Relaxed structures from a DFT study of N on Se's site at the coherent twin boundary on (111) in ZnSe (F-43m)

They can include metastable forms and reference structures, such as a clean host or a free molecule. Learned potentials proposed many of the starting structures, and made any amorphous part.

A guest at one site (NSe119Zn120, charge -1), relaxed in r2SCAN:
240
Lattice="12.0207 -6.9402 0 0 13.8803 0 0 0 32.7394" pbc="T T T"
Zn 6.013 -3.47 0.011
Zn 10.027 -3.475 0.033
Zn 0.002 0.002 0.026
Zn 4.005 0.002 0.026
Zn 8.016 -0.002 0.011
Zn 2.004 3.468 0.026
Zn 6.001 3.465 0.033
Zn 10.015 3.47 0.011
Zn 0.001 6.943 0.011
Zn 4.006 6.943 0.011
Zn 8.012 6.938 0.011
Zn 2.004 10.421 0.033
Se 6.017 -3.472 2.456
Se 10.041 -3.483 2.482
Se 0.003 0.002 2.472
Se 4.005 0.002 2.472
Se 8.019 -0.004 2.456
Se 2.004 3.467 2.472
Se 5.987 3.457 2.482
Se 10.011 3.468 2.456
Se 0.001 6.947 2.456
Se 4.006 6.947 2.456
Se 8.009 6.936 2.456
Se 2.004 10.437 2.482
Zn 8.021 -4.63 3.289
Zn 6.012 -1.157 3.288
Zn 10.024 -1.161 3.289
Zn 8.007 2.311 3.289
Zn 2.004 5.785 3.288
Zn 6.004 5.779 3.289
Zn 10.016 5.783 3.287
Zn 0.001 9.261 3.289
Zn 4.006 9.261 3.289
Zn 2.004 -1.126 3.356
Zn 0.026 2.299 3.356
Zn 3.981 2.299 3.356
Se 6.013 -1.158 5.726
Se 10.03 -1.16 5.733
Se 8.005 2.305 5.733
Se 12.018 2.325 5.733
Se 2.004 5.786 5.726
Se 5.999 5.78 5.733
Se 10.016 5.782 5.726
Se 8.023 9.245 5.733
Se 4.01 9.265 5.733
Se 2.004 -1.084 5.8
Se 0.063 2.277 5.799
Se 3.944 2.277 5.8
Zn 8.017 -2.315 6.547
Zn 8.012 4.625 6.547
Zn 2.004 8.099 6.547
Zn 10.041 -5.78 6.569
Zn 3.992 -2.295 6.568
Zn 5.987 1.161 6.569
Zn 10.018 1.156 6.558
Zn 0.009 4.604 6.569
Zn 3.999 4.604 6.569
Zn 6.011 8.097 6.558
Zn 0.015 11.585 6.569
Zn 2.004 1.156 7.032
Se 10.116 -5.774 9.013
Se 8.025 -2.32 9.001
Se 3.949 -2.234 9.013
N 2.004 1.156 8.994
Se 5.912 1.166 9.013
Se 10.018 1.156 9.012
Se 0.041 4.536 9.013
Se 3.967 4.536 9.013
Se 8.003 4.62 9.001
Se 2.004 8.109 9.001
Se 6.011 8.096 9.012
Se 0.058 11.647 9.013
Zn 2.004 -0.696 9.643
Zn 0.4 2.082 9.644
Zn 3.608 2.082 9.643
Zn 8.072 -4.652 9.791
Zn 6.004 -1.154 9.781
Zn 10.068 -1.195 9.791
Zn 7.956 2.288 9.791
Zn 5.96 5.745 9.791
Zn 2.004 5.775 9.781
Zn 10.024 5.787 9.781
Zn 0.008 9.316 9.791
Zn 4 9.316 9.791
Se 2.004 -1.113 12.164
Se 0.039 2.291 12.164
Se 3.969 2.291 12.164
Se 6.006 -1.154 12.254
Se 10.029 -1.163 12.253
Se 8.004 2.306 12.253
Se 2.004 5.777 12.254
Se 6 5.777 12.253
Se 10.023 5.786 12.254
Se 8.025 9.246 12.253
Se 0 9.265 12.253
Se 4.008 9.265 12.253
Zn 10.067 -3.499 13.007
Zn 0.026 0.014 13.047
Zn 3.981 0.014 13.047
Zn 2.004 3.44 13.047
Zn 5.961 3.441 13.007
Zn 2.004 10.467 13.007
Zn 6.02 -3.465 13.054
Zn 8.014 -0.012 13.054
Zn 10.008 3.475 13.054
Zn 0.011 6.945 13.054
Zn 3.997 6.945 13.054
Zn 8.015 6.928 13.054
Se 6.015 -3.472 15.523
Se 10.031 -3.479 15.492
Se 0.002 0 15.517
Se 4.006 0 15.517
Se 8.017 -0.004 15.523
Se 2.004 3.467 15.517
Se 5.997 3.462 15.492
Se 10.014 3.468 15.523
Se 0.002 6.943 15.523
Se 4.006 6.943 15.523
Se 8.011 6.936 15.523
Se 2.004 10.425 15.492
Zn 10.02 -5.784 16.325
Zn 4.006 -2.312 16.325
Zn 8.029 -2.323 16.319
Zn 2.004 1.156 16.331
Zn 6.008 1.156 16.325
Zn 10.017 1.156 16.334
Zn 0.001 4.624 16.325
Zn 4.006 4.624 16.325
Zn 7.999 4.617 16.319
Zn 2.004 8.113 16.319
Zn 6.011 8.096 16.334
Zn 0.002 11.568 16.325
Se 10.017 -5.784 18.793
Se 4.007 -2.314 18.793
Se 8.019 -2.317 18.789
Se 2.003 1.156 18.798
Se 6.01 1.156 18.793
Se 10.017 1.156 18.8
Se 0 4.626 18.793
Se 4.007 4.626 18.793
Se 8.009 4.623 18.789
Se 2.003 8.102 18.789
Se 6.01 8.096 18.8
Se 0 11.566 18.793
Zn 8.015 -4.628 19.612
Zn 2.003 -1.158 19.611
Zn 6.013 -1.159 19.605
Zn 10.018 -1.158 19.612
Zn 0 2.313 19.611
Zn 4.007 2.313 19.611
Zn 8.012 2.313 19.612
Zn 2.003 5.786 19.605
Zn 6.009 5.782 19.612
Zn 10.014 5.781 19.605
Zn 0 9.254 19.612
Zn 4.006 9.254 19.612
Se 8.014 -4.627 22.075
Se 2.003 -1.157 22.074
Se 6.011 -1.157 22.07
Se 10.017 -1.157 22.075
Se 0 2.313 22.074
Se 4.007 2.313 22.074
Se 8.013 2.313 22.075
Se 2.003 5.784 22.07
Se 6.01 5.783 22.075
Se 10.016 5.783 22.07
Se 0 9.254 22.075
Se 4.007 9.254 22.075
Zn 6.01 -3.47 22.899
Zn 10.017 -3.471 22.9
Zn 4.008 -0.001 22.899
Zn 8.013 -0.001 22.899
Zn 2.003 3.471 22.899
Zn 6.01 3.47 22.9
Zn 10.017 3.471 22.899
Zn 0.001 6.94 22.899
Zn 4.006 6.94 22.899
Zn 8.014 6.939 22.899
Zn 12.019 6.939 22.899
Zn 2.003 10.41 22.9
Se 6.011 -3.47 25.364
Se 10.018 -3.47 25.364
Se -0.001 0 25.364
Se 4.008 0 25.364
Se 8.013 0 25.364
Se 2.003 3.471 25.364
Se 6.01 3.47 25.364
Se 10.017 3.471 25.364
Se 0 6.94 25.364
Se 4.006 6.94 25.364
Se 8.014 6.94 25.364
Se 2.003 10.411 25.364
Zn 8.014 -4.627 26.19
Zn 2.003 -1.156 26.191
Zn 6.011 -1.157 26.193
Zn 10.018 -1.157 26.19
Zn 0 2.313 26.191
Zn 4.006 2.313 26.191
Zn 8.013 2.313 26.19
Zn 2.003 5.784 26.193
Zn 6.01 5.783 26.19
Zn 10.017 5.783 26.193
Zn 0 9.254 26.19
Zn 4.007 9.254 26.19
Se 8.015 -4.627 28.643
Se 2.003 -1.156 28.645
Se 6.012 -1.157 28.648
Se 10.019 -1.157 28.643
Se 0 2.314 28.645
Se 4.006 2.313 28.645
Se 8.012 2.313 28.643
Se 2.003 5.786 28.648
Se 6.009 5.783 28.643
Se 10.015 5.783 28.648
Se 0 9.256 28.643
Se 4.007 9.256 28.643
Zn 10.018 -5.783 29.476
Zn 4.007 -2.312 29.476
Zn 8.017 -2.315 29.476
Zn 2.003 1.157 29.475
Zn 6.009 1.157 29.476
Zn 10.017 1.157 29.469
Zn 0.001 4.626 29.476
Zn 4.006 4.626 29.476
Zn 8.01 4.625 29.476
Zn 2.003 8.101 29.476
Zn 6.01 8.097 29.469
Zn 0 11.568 29.476
Se 10.019 -5.785 31.927
Se 4.008 -2.311 31.927
Se 8.023 -2.318 31.927
Se 2.003 1.157 31.926
Se 6.009 1.155 31.927
Se 10.017 1.157 31.918
Se 0.002 4.627 31.927
Se 4.005 4.627 31.927
Se 8.005 4.622 31.927
Se 2.003 8.108 31.927
Se 6.01 8.097 31.918
Se -0.001 11.57 31.927

A guest at one site (NSe119Zn120, charge -1), relaxed in r2SCAN:
240
Lattice="12.0207 -6.9402 0 0 13.8803 0 0 0 32.7394" pbc="T T T"
Zn 6.01 -3.464 0.017
Zn 10.024 -3.473 0.017
Zn 0.002 0 0.02
Zn 8.013 0 0.02
Zn 10.012 3.467 0.017
Zn 0.006 6.936 0.017
Zn 4.008 6.938 0.02
Zn 8.01 6.936 0.017
Zn 2.005 10.416 0.017
Zn 4.008 0.03 0.083
Zn 2.031 3.454 0.083
Zn 5.985 3.454 0.083
Se 6.012 -3.464 2.461
Se 10.023 -3.474 2.461
Se 0.01 0.005 2.458
Se 8.005 0.005 2.458
Se 4.008 0.077 2.527
Se 2.071 3.431 2.527
Se 5.944 3.431 2.527
Se 10.013 3.466 2.461
Se 0.007 6.937 2.461
Se 4.008 6.928 2.458
Se 8.008 6.937 2.461
Se 2.004 10.416 2.461
Zn 8.015 -4.627 3.283
Zn 10.008 -1.152 3.265
Zn 2.033 -1.147 3.29
Zn 5.983 -1.147 3.29
Zn 0.024 2.332 3.29
Zn 7.991 2.332 3.29
Zn 2 5.753 3.29
Zn 6.016 5.753 3.29
Zn 10.028 5.788 3.264
Zn 4.008 9.242 3.264
Zn 0.001 9.253 3.283
Zn 4.007 2.313 3.762
Se 8.014 -4.627 5.732
Se 10.009 -1.152 5.713
Se 2.039 -1.063 5.728
Se 5.976 -1.063 5.728
Se 0.1 2.296 5.728
N 4.007 2.313 5.722
Se 7.915 2.296 5.728
Se 2.068 5.706 5.728
Se 5.947 5.706 5.728
Se 10.026 5.788 5.713
Se 4.008 9.243 5.712
Se 0.001 9.253 5.732
Zn 2.403 1.387 6.372
Zn 5.612 1.386 6.372
Zn 4.007 4.165 6.372
Zn 10.075 -5.764 6.513
Zn 4.008 -2.301 6.489
Zn 7.969 -2.274 6.513
Zn 9.96 1.176 6.513
Zn 0.012 4.62 6.489
Zn 8.003 4.62 6.489
Zn 2.016 8.037 6.513
Zn 5.999 8.037 6.513
Zn 0.046 11.607 6.513
Se 2.047 1.182 8.902
Se 5.967 1.182 8.902
Se 4.007 4.577 8.902
Se 10.031 -5.776 8.982
Se 8.001 -2.306 8.982
Se 12.014 -2.31 8.968
Se 10.004 1.164 8.982
Se 8.021 4.631 8.968
Se 2.004 8.081 8.982
Se 6.01 8.081 8.982
Se 0.013 11.575 8.982
Se 4.007 11.559 8.968
Zn 8.014 -4.627 9.779
Zn 10.014 -1.155 9.782
Zn 2.022 -1.114 9.751
Zn 5.993 -1.114 9.751
Zn 0.046 2.308 9.751
Zn 4.007 2.313 9.828
Zn 7.968 2.308 9.751
Zn 2.032 5.747 9.751
Zn 5.982 5.747 9.751
Zn 10.021 5.785 9.782
Zn 4.007 9.25 9.782
Zn 0 9.254 9.779
Se 8.014 -4.626 12.246
Se 10.017 -1.156 12.248
Se 2.006 -1.148 12.23
Se 6.007 -1.148 12.23
Se 0.009 2.312 12.23
Se 8.005 2.312 12.23
Se 2.01 5.777 12.23
Se 6.004 5.777 12.23
Se 10.018 5.784 12.248
Se 0 9.254 12.246
Se 4.007 9.253 12.248
Se 4.007 2.314 12.28
Zn 6.01 -3.46 13.048
Zn 10.026 -3.475 13.048
Zn 10.009 3.466 13.048
Zn 0.008 6.936 13.048
Zn 8.005 6.936 13.048
Zn 2.003 10.42 13.048
Zn 0.005 0.003 13.053
Zn 4.007 -0.004 13.065
Zn 8.009 0.003 13.053
Zn 1.999 3.473 13.065
Zn 6.014 3.473 13.065
Zn 4.007 6.935 13.053
Se 6.01 -3.467 15.518
Se 10.019 -3.47 15.518
Se 0 0.001 15.52
Se 4.007 -0.002 15.531
Se 8.013 0.001 15.52
Se 2.001 3.472 15.531
Se 6.012 3.472 15.531
Se 10.015 3.47 15.518
Se 0.001 6.94 15.518
Se 4.007 6.94 15.52
Se 8.012 6.94 15.518
Se 2.003 10.413 15.518
Zn 10.016 -5.783 16.335
Zn 8.014 -2.313 16.335
Zn 12.018 -2.311 16.342
Zn 2.002 1.157 16.342
Zn 6.011 1.157 16.342
Zn 10.018 1.157 16.335
Zn 4.006 4.628 16.342
Zn 8.016 4.629 16.342
Zn 12.019 4.627 16.335
Zn 2.003 8.099 16.335
Zn 6.01 8.099 16.335
Zn 4.006 11.565 16.342
Se 10.017 -5.783 18.799
Se 4.006 -2.314 18.805
Se 8.014 -2.313 18.799
Se 12.019 -2.312 18.805
Se 2.003 1.157 18.804
Se 6.01 1.157 18.804
Se 10.017 1.157 18.799
Se 4.006 4.628 18.804
Se 8.015 4.628 18.805
Se 2.003 8.098 18.799
Se 6.01 8.098 18.799
Se -0.001 11.568 18.799
Zn 8.013 -4.626 19.621
Zn 12.019 -4.626 19.623
Zn 2.002 -1.157 19.623
Zn 6.011 -1.157 19.623
Zn 10.015 -1.155 19.623
Zn 4.006 2.314 19.624
Zn 8.014 2.314 19.623
Zn 2.003 5.785 19.623
Zn 6.01 5.785 19.623
Zn 10.018 5.785 19.623
Zn -0.001 9.254 19.621
Zn 4.006 9.252 19.623
Se 8.013 -4.626 22.08
Se 2.002 -1.156 22.082
Se 6.011 -1.156 22.082
Se 10.016 -1.156 22.082
Se -0.001 2.313 22.082
Se 4.007 2.314 22.082
Se 8.014 2.313 22.082
Se 2.004 5.785 22.082
Se 6.009 5.785 22.082
Se 10.018 5.785 22.081
Se 0 9.254 22.08
Se 4.007 9.253 22.081
Zn 6.01 -3.469 22.911
Zn 10.017 -3.469 22.911
Zn -0.001 0.001 22.915
Zn 4.007 0 22.912
Zn 8.014 0.001 22.915
Zn 2.003 3.471 22.912
Zn 6.01 3.471 22.912
Zn 10.017 3.471 22.911
Zn 0 6.941 22.911
Zn 4.007 6.941 22.915
Zn 8.013 6.941 22.911
Zn 2.003 10.411 22.911
Se 6.01 -3.468 25.371
Se 10.018 -3.47 25.371
Se 4.007 0 25.372
Se 8.016 -0.001 25.376
Se 2.004 3.47 25.372
Se 6.01 3.47 25.372
Se 10.016 3.47 25.371
Se 0.001 6.94 25.371
Se 4.007 6.943 25.376
Se 8.013 6.94 25.371
Se 12.019 6.939 25.376
Se 2.004 10.412 25.371
Zn 8.014 -4.626 26.199
Zn 2.004 -1.156 26.205
Zn 6.01 -1.156 26.205
Zn 10.021 -1.158 26.206
Zn 0.001 2.314 26.205
Zn 4.007 2.314 26.203
Zn 8.013 2.314 26.205
Zn 2.004 5.783 26.205
Zn 6.01 5.783 26.205
Zn 10.014 5.782 26.206
Zn 0 9.254 26.199
Zn 4.007 9.258 26.206
Se 8.014 -4.627 28.647
Se 0 9.254 28.648
Se 2.003 -1.155 28.655
Se 6.011 -1.155 28.655
Se 10.027 -1.162 28.656
Se 0.002 2.312 28.655
Se 4.007 2.313 28.653
Se 8.013 2.312 28.655
Se 2.006 5.783 28.655
Se 6.009 5.783 28.655
Se 10.009 5.778 28.656
Se 4.007 9.264 28.656
Zn 4.007 -2.303 29.501
Zn 8.017 -2.313 29.48
Zn 2.006 1.158 29.492
Zn 6.008 1.158 29.492
Zn 10.019 1.154 29.48
Zn 0.01 4.621 29.501
Zn 4.007 4.624 29.492
Zn 8.005 4.621 29.501
Zn 12.019 4.627 29.48
Zn 2.005 8.099 29.48
Zn 6.009 8.099 29.48
Zn 10.017 8.095 29.48
Se 8.019 -2.314 31.925
Se 2.007 1.158 31.938
Se 6.008 1.158 31.938
Se 10.021 1.152 31.925
Se 4.008 4.623 31.938
Se 12.016 4.626 31.925
Se 2.006 8.101 31.925
Se 6.009 8.101 31.925
Se 10.015 8.093 31.925
Se 4.008 -2.287 31.951
Se 0.024 4.613 31.951
Se 7.992 4.613 31.951

A guest at one site (NSe119Zn120, charge -1), relaxed in r2SCAN:
240
Lattice="12.0207 -6.9402 0 0 13.8803 0 0 0 32.7394" pbc="T T T"
Zn 6.011 -3.468 0.008
Zn 10.02 -3.472 0.009
Zn 0 0 0.007
Zn 4.007 -0.001 0.007
Zn 8.014 0 0.007
Zn 2.004 3.47 0.007
Zn 6.011 3.47 0.007
Zn 10.016 3.468 0.009
Zn 0.003 6.939 0.009
Zn 4.007 6.94 0.007
Zn 8.012 6.939 0.009
Zn 2.004 10.412 0.008
Se 6.011 -3.464 2.459
Se 10.023 -3.474 2.459
Se 0 -0.001 2.457
Se 4.007 0 2.457
Se 8.015 -0.001 2.457
Se 2.004 3.469 2.457
Se 6.011 3.47 2.457
Se 10.013 3.466 2.459
Se 0.006 6.937 2.459
Se 4.007 6.941 2.457
Se 8.009 6.937 2.459
Se 2.003 10.416 2.459
Zn 8.014 -4.627 3.284
Zn 10.02 -1.158 3.286
Zn 2.004 -1.15 3.299
Zn 6.011 -1.15 3.299
Zn 0.007 2.309 3.299
Zn 4.007 2.313 3.289
Zn 8.008 2.309 3.299
Zn 2.01 5.78 3.299
Zn 6.005 5.78 3.299
Zn 10.016 5.782 3.286
Zn 0.001 9.253 3.285
Zn 4.007 9.256 3.286
Se 8.014 -4.627 5.73
Se 10.02 -1.158 5.731
Se 2.005 -1.141 5.747
Se 6.01 -1.141 5.747
Se 0.015 2.306 5.747
Se 4.007 2.313 5.733
Se 7.999 2.306 5.747
Se 2.018 5.774 5.747
Se 5.997 5.774 5.747
Se 10.015 5.782 5.731
Se 0.001 9.253 5.73
Se 4.007 9.256 5.731
Zn 10.022 -5.782 6.565
Zn 4.007 -2.31 6.572
Zn 8.011 -2.311 6.565
Zn 2.028 1.17 6.629
Zn 5.987 1.17 6.629
Zn 10.014 1.158 6.565
Zn 0.004 4.625 6.572
Zn 4.007 4.599 6.629
Zn 8.011 4.625 6.572
Zn 2.005 8.092 6.565
Zn 6.01 8.092 6.565
Zn 0.004 11.569 6.565
Se 10.023 -5.782 9.014
Se 4.007 -2.302 9.016
Se 8.011 -2.31 9.014
Se 10.013 1.158 9.014
Se 0.011 4.621 9.016
Se 8.004 4.621 9.016
Se 2.005 8.092 9.014
Se 6.009 8.091 9.014
Se 0.004 11.57 9.014
Se 2.069 1.194 9.077
Se 5.946 1.194 9.077
Se 4.007 4.551 9.077
Zn 8.014 -4.627 9.836
Zn 10.028 -1.163 9.826
Zn 1.997 -1.127 9.847
Zn 6.018 -1.128 9.846
Zn 0.023 2.293 9.847
Zn 7.992 2.293 9.846
Zn 2.033 5.774 9.847
Zn 5.982 5.774 9.847
Zn 10.007 5.777 9.826
Zn 0 9.253 9.836
Zn 4.007 9.265 9.826
Zn 4.007 2.313 10.304
Se 8.014 -4.627 12.283
Se 10.025 -1.161 12.274
Se 2.066 -1.079 12.284
Se 5.949 -1.079 12.284
Se 0.099 2.328 12.284
N 4.007 2.313 12.264
Se 7.916 2.328 12.284
Se 2.04 5.691 12.284
Se 5.974 5.691 12.284
Se 10.01 5.779 12.274
Se 0 9.253 12.283
Se 4.007 9.262 12.274
Zn 4.007 0.461 12.912
Zn 2.403 3.239 12.912
Zn 5.611 3.239 12.912
Zn 0.012 0.007 13.049
Zn 8.002 0.006 13.049
Zn 4.007 6.926 13.048
Zn 10.074 -3.493 13.061
Zn 6.002 -3.41 13.061
Zn 9.96 3.448 13.061
Zn 0.048 6.902 13.061
Zn 7.966 6.902 13.061
Zn 2.012 10.47 13.061
Se 4.007 0.044 15.433
Se 2.042 3.448 15.433
Se 5.972 3.448 15.433
Se 6.012 -3.458 15.524
Se 10.028 -3.477 15.524
Se 0.006 0.003 15.523
Se 8.008 0.003 15.523
Se 10.007 3.463 15.524
Se 0.011 6.934 15.524
Se 4.007 6.933 15.523
Se 8.003 6.935 15.524
Se 2.003 10.422 15.524
Zn 4.007 -2.256 16.278
Zn 8.024 -2.307 16.325
Zn 10.017 1.145 16.325
Zn 2.03 1.171 16.317
Zn 5.985 1.171 16.317
Zn 0.05 4.598 16.278
Zn 4.007 4.597 16.317
Zn 7.964 4.598 16.278
Zn 12.012 4.633 16.325
Zn 2.014 8.101 16.324
Zn 6 8.101 16.325
Zn 10.019 8.085 16.325
Se 4.007 -2.298 18.762
Se 8.018 -2.314 18.793
Se 2.005 1.157 18.787
Se 6.009 1.157 18.787
Se 10.02 1.153 18.793
Se 0.014 4.619 18.762
Se 4.007 4.624 18.787
Se 8.001 4.619 18.762
Se 12.017 4.626 18.793
Se 2.005 8.1 18.793
Se 6.009 8.1 18.793
Se 10.015 8.093 18.793
Zn 8.014 -4.627 19.603
Zn 2.005 -1.155 19.596
Zn 6.009 -1.155 19.596
Zn 10.032 -1.166 19.59
Zn 0.003 2.313 19.596
Zn 4.007 2.313 19.602
Zn 8.011 2.313 19.596
Zn 2.005 5.781 19.596
Zn 6.009 5.781 19.596
Zn 10.003 5.774 19.59
Zn 0 9.253 19.603
Zn 4.007 9.27 19.59
Se 8.014 -4.627 22.07
Se 2.004 -1.157 22.063
Se 6.01 -1.157 22.064
Se 10.022 -1.16 22.06
Se 0 2.313 22.064
Se 4.007 2.313 22.069
Se 8.014 2.313 22.064
Se 2.003 5.783 22.064
Se 6.011 5.783 22.064
Se 10.013 5.78 22.06
Se 0 9.253 22.07
Se 4.007 9.259 22.06
Zn 6.01 -3.469 22.888
Zn 10.019 -3.471 22.888
Zn 4.007 -0.001 22.888
Zn 8.017 -0.002 22.881
Zn 2.003 3.47 22.888
Zn 6.011 3.47 22.888
Zn 10.016 3.469 22.888
Zn 0.001 6.939 22.888
Zn 4.007 6.943 22.881
Zn 8.013 6.939 22.888
Zn 12.018 6.938 22.881
Zn 2.004 10.411 22.888
Se 6.01 -3.47 25.357
Se 10.018 -3.47 25.357
Se -0.001 -0.001 25.352
Se 4.007 -0.001 25.357
Se 8.015 -0.001 25.352
Se 2.003 3.47 25.357
Se 6.011 3.47 25.357
Se 10.017 3.47 25.357
Se 0 6.94 25.357
Se 4.007 6.941 25.352
Se 8.014 6.94 25.357
Se 2.004 10.41 25.357
Zn 8.014 -4.627 26.179
Zn 2.002 -1.157 26.178
Zn 6.012 -1.157 26.178
Zn 10.017 -1.157 26.179
Zn 0 2.312 26.178
Zn 4.007 2.313 26.178
Zn 8.014 2.312 26.178
Zn 2.005 5.784 26.178
Zn 6.01 5.784 26.178
Zn 10.018 5.783 26.179
Zn 0 9.253 26.179
Zn 4.007 9.253 26.179
Se 8.014 -4.627 28.637
Se 2.003 -1.157 28.637
Se 6.011 -1.157 28.637
Se 10.017 -1.157 28.637
Se 0 2.312 28.637
Se 4.007 2.313 28.637
Se 8.014 2.312 28.637
Se 2.004 5.784 28.637
Se 6.01 5.784 28.637
Se 10.018 5.783 28.637
Se 0 9.253 28.637
Se 4.007 9.253 28.637
Zn 10.017 -5.784 29.463
Zn 4.007 -2.313 29.461
Zn 8.015 -2.314 29.463
Zn 2.004 1.156 29.462
Zn 6.011 1.156 29.462
Zn 10.018 1.156 29.463
Zn 0.001 4.626 29.461
Zn 4.007 4.626 29.462
Zn 8.014 4.626 29.461
Zn 2.004 8.097 29.463
Zn 6.011 8.097 29.463
Zn 0 11.566 29.463
Se 4.007 -2.313 31.916
Se 8.016 -2.314 31.918
Se 2.004 1.156 31.917
Se 6.011 1.156 31.917
Se 10.019 1.155 31.918
Se 0.001 4.626 31.916
Se 4.007 4.626 31.917
Se 8.014 4.626 31.916
Se 12.019 4.626 31.918
Se 2.004 8.098 31.918
Se 6.01 8.098 31.918
Se 10.016 8.095 31.918
